Relaxed structures from a DFT study of these cases:
- solid Bi(OtBu)3; molecular crystal, 6 formula units per primitive cell
- gaseous Bi(OtBu)3; 6 formula units per primitive cell

They can include metastable forms, forms that only their symmetry keeps from distorting, and reference structures, such as a clean host or a free molecule. Many lattices were held, and may come from another functional.

The crystal (BiC12H27O3), relaxed in rev-vdW-DF2 with the lattice free:
{"group": "P6_3", "cell": {"a": 16.828, "c": 9.241}, "sites": [["Bi", "2a", 0, 0, 0.4509], ["Bi", "2b", "1/3", "2/3", 0.4277], ["Bi", "2b", "1/3", "2/3", 0.9881], ["C", "6c", 0.0102, 0.8001, 0.4003], ["C", "6c", 0.0729, 0.2246, 0.5158], ["C", "6c", 0.0748, 0.6022, 0.2058], ["C", "6c", 0.0977, 0.8922, 0.3742], ["C", "6c", 0.1037, 0.4916, 0.346], ["C", "6c", 0.1089, 0.6263, 0.4716], ["C", "6c", 0.1182, 0.2757, 0.2597], ["C", "6c", 0.1289, 0.592, 0.3304], ["C", "6c", 0.1318, 0.7392, 0.8412], ["C", "6c", 0.1783, 0.4535, 0.9901], ["C", "6c", 0.1824, 0.4692, 0.7206], ["C", "6c", 0.2324, 0.7639, 0.854], ["H", "6c", 0.0006, 0.5557, 0.2214], ["H", "6c", 0.0052, 0.2184, 0.4989], ["H", "6c", 0.0267, 0.7484, 0.4407], ["H", "6c", 0.0297, 0.2255, 0.7998], ["H", "6c", 0.0306, 0.4486, 0.3744], ["H", "6c", 0.0335, 0.1928, 0.9825], ["H", "6c", 0.0349, 0.5883, 0.4966], ["H", "6c", 0.0513, 0.2703, 0.2378], ["H", "6c", 0.067, 0.1763, 0.6019], ["H", "6c", 0.0879, 0.6732, 0.1997], ["H", "6c", 0.0936, 0.7035, 0.9395], ["H", "6c", 0.0952, 0.5856, 0.1019], ["H", "6c", 0.0992, 0.6936, 0.7479], ["H", "6c", 0.1165, 0.4044, 0.7103], ["H", "6c", 0.1165, 0.4657, 0.2447], ["H", "6c", 0.1171, 0.3845, 0.9913], ["H", "6c", 0.1191, 0.8552, 0.158], ["H", "6c", 0.1206, 0.2945, 0.5553], ["H", "6c", 0.1262, 0.8013, 0.8266], ["H", "6c", 0.131, 0.6998, 0.4623], ["H", "6c", 0.1441, 0.4832, 0.4325], ["H", "6c", 0.145, 0.6172, 0.5643], ["H", "6c", 0.154, 0.5036, 0.9939], ["H", "6c", 0.1661, 0.3461, 0.2968], ["H", "6c", 0.169, 0.5268, 0.7288], ["H", "6c", 0.2189, 0.4614, 0.0882], ["H", "6c", 0.223, 0.4779, 0.6223], ["O", "6c", 0.0414, 0.1165, 0.3171], ["O", "6c", 0.2249, 0.6493, 0.2913], ["O", "6c", 0.234, 0.6791, 0.8601]]}

A free molecule (1 Bi, 12 C, 27 H and 3 O atoms), relaxed in rev-vdW-DF2:
43
pbc="F F F"
H 2.075 0.212 0.994
H 2.855 1.23 2.244
H 1.842 1.986 0.981
H 1.013 -1.199 2.784
H -0.085 -0.44 3.993
H 1.678 -0.205 4.097
H 1.364 2.361 4.036
H -0.402 2.076 4.001
H 0.365 3.075 2.737
H 0.779 -0.603 -2.09
H 1.943 -1.769 -2.792
H 2.407 -0.789 -1.372
H -0.933 -2.429 -1.855
H -0.564 -3.884 -0.86
H 0.173 -3.677 -2.469
H 2.536 -3.9 -1.444
H 1.748 -4.172 0.14
H 2.965 -2.878 -0.04
H -0.287 2.244 -0.473
H -1.041 3.25 -1.747
H -0.011 1.862 -2.198
H -2.54 1.853 0.574
H -3.852 1.075 -0.384
H -3.391 2.77 -0.687
H -2.945 2.228 -3.175
H -3.482 0.555 -2.837
H -1.885 0.846 -3.579
O -0.468 0.864 1.674
O 0.64 -1.801 0.338
O -1.545 -0.054 -1.174
Bi -1.2 -0.866 0.733
C 1.949 1.102 1.628
C 0.832 -0.302 3.398
C 0.497 2.191 3.378
C 1.574 -1.325 -1.853
C -0.146 -3.142 -1.56
C 2.139 -3.403 -0.544
C -0.752 2.223 -1.469
C -3.001 1.774 -0.424
C -2.613 1.23 -2.849
C 0.708 0.944 2.514
C 1.035 -2.41 -0.914
C -1.974 1.299 -1.459

A free molecule (1 Bi, 12 C, 27 H and 3 O atoms), relaxed in rev-vdW-DF2:
43
pbc="F F F"
H 0.514 0.364 -4.211
H 2.169 -0.149 -3.778
H 1.288 1.003 -2.729
H -0.255 -2.045 -4.301
H -0.029 -3.108 -2.884
H 1.384 -2.613 -3.863
H 2.483 -1.703 -1.712
H 1.044 -2.201 -0.776
H 1.606 -0.509 -0.715
H -1.219 3.593 0.786
H -0.124 3.718 2.185
H -0.924 2.169 1.851
H 0.642 4.444 -0.714
H 2.186 3.555 -0.809
H 1.801 4.516 0.648
H 2.136 2.413 2.127
H 2.569 1.518 0.643
H 1.257 0.91 1.695
H -2.698 -2.107 0.056
H -2.521 -3.341 1.324
H -1.148 -2.966 0.239
H -3.372 -0.336 1.753
H -2.32 -0.004 3.16
H -3.261 -1.521 3.074
H -1.062 -2.863 3.391
H -0.172 -1.314 3.485
H 0.31 -2.544 2.287
O -0.747 -0.705 -2.139
O 0.263 1.838 -0.637
O -0.712 -0.465 1.09
Bi -1.396 0.566 -0.628
C 1.18 0.116 -3.371
C 0.414 -2.281 -3.46
C 1.485 -1.385 -1.369
C -0.461 3.051 1.377
C 1.376 3.865 -0.133
C 1.732 1.817 1.293
C -1.994 -2.532 0.793
C -2.683 -0.794 2.483
C -0.55 -2.088 2.8
C 0.595 -1.05 -2.568
C 0.714 2.632 0.487
C -1.499 -1.462 1.773
